Relaxed surfaces of ScNiB2 (Pnma)

Miller indices refer to the conventional cell with roughly a = 5.5 Å, b = 5.0 Å, c = 5.9 Å. A slab's termination, or an adsorbate's site, needn't be the most stable one. Unless it was free, the lattice is the bulk crystal's, which may come from another functional.

A (201) slab (40 B, 20 Ni and 20 Sc atoms), relaxed in r2SCAN:
80
Lattice="5.0162 0 0 0 12.9053 0 0 0 26.9266" pbc="T T F"
Sc 3.762 3.218 7.541
B 0.452 1.364 7.732
B 2.056 1.364 7.732
B 2.948 11.15 7.839
B 4.576 11.15 7.839
Sc 3.762 8.875 7.862
Ni 3.762 0.134 7.998
Ni 3.762 5.814 8.52
Ni 1.254 10.091 8.576
Sc 1.254 6.953 8.791
Ni 1.254 2.862 8.982
B 0.42 4.752 8.988
B 2.088 4.752 8.988
Sc 1.254 12.54 9.134
B 2.927 1.62 9.207
B 4.597 1.62 9.207
B 0.415 8.939 10.085
B 2.093 8.939 10.085
Sc 3.762 10.83 10.097
B 2.899 5.808 10.316
B 4.625 5.808 10.316
Ni 3.762 7.739 10.372
Sc 3.762 3.512 10.461
Ni 3.762 0.576 10.866
Ni 1.254 4.787 11.07
Sc 1.254 1.786 11.4
Ni 1.254 10.446 11.392
B 0.416 12.383 11.576
B 2.092 12.383 11.576
B 2.918 9.194 11.713
B 4.606 9.194 11.713
Sc 1.254 7.38 11.826
Sc 3.762 5.565 12.568
B 0.414 3.726 12.677
B 2.095 3.726 12.677
B 2.919 0.544 12.807
B 4.606 0.544 12.807
Ni 3.762 2.479 12.955
Sc 3.762 11.137 12.974
Ni 3.762 8.137 13.346
Ni 1.254 12.458 13.581
Ni 1.254 5.211 13.972
Sc 1.254 9.457 13.953
B 0.411 7.145 14.12
B 2.097 7.145 14.12
B 2.922 3.963 14.249
B 4.603 3.963 14.249
Sc 1.254 2.124 14.359
Sc 3.762 0.309 15.1
B 0.41 11.4 15.214
B 2.098 11.4 15.214
B 2.924 8.212 15.351
B 4.6 8.212 15.351
Sc 3.762 5.903 15.527
Ni 3.762 10.149 15.535
Ni 3.762 2.902 15.857
Ni 1.254 7.113 16.061
Sc 1.254 4.177 16.465
B 0.391 1.881 16.61
B 2.117 1.881 16.61
Ni 1.254 12.855 16.554
Sc 1.254 9.765 16.83
B 2.924 11.655 16.842
B 4.601 11.655 16.842
B 0.419 6.07 17.72
B 2.089 6.07 17.72
Sc 3.762 8.054 17.792
B 2.928 2.937 17.939
B 4.596 2.937 17.939
Ni 3.762 4.827 17.945
Sc 3.762 0.736 18.136
Ni 1.254 1.876 18.407
Ni 3.762 10.504 18.35
Ni 1.254 7.556 18.928
B 0.44 9.445 19.088
B 2.068 9.445 19.088
Sc 1.254 11.719 19.064
B 2.96 6.325 19.194
B 4.564 6.325 19.194
Sc 1.254 4.471 19.385
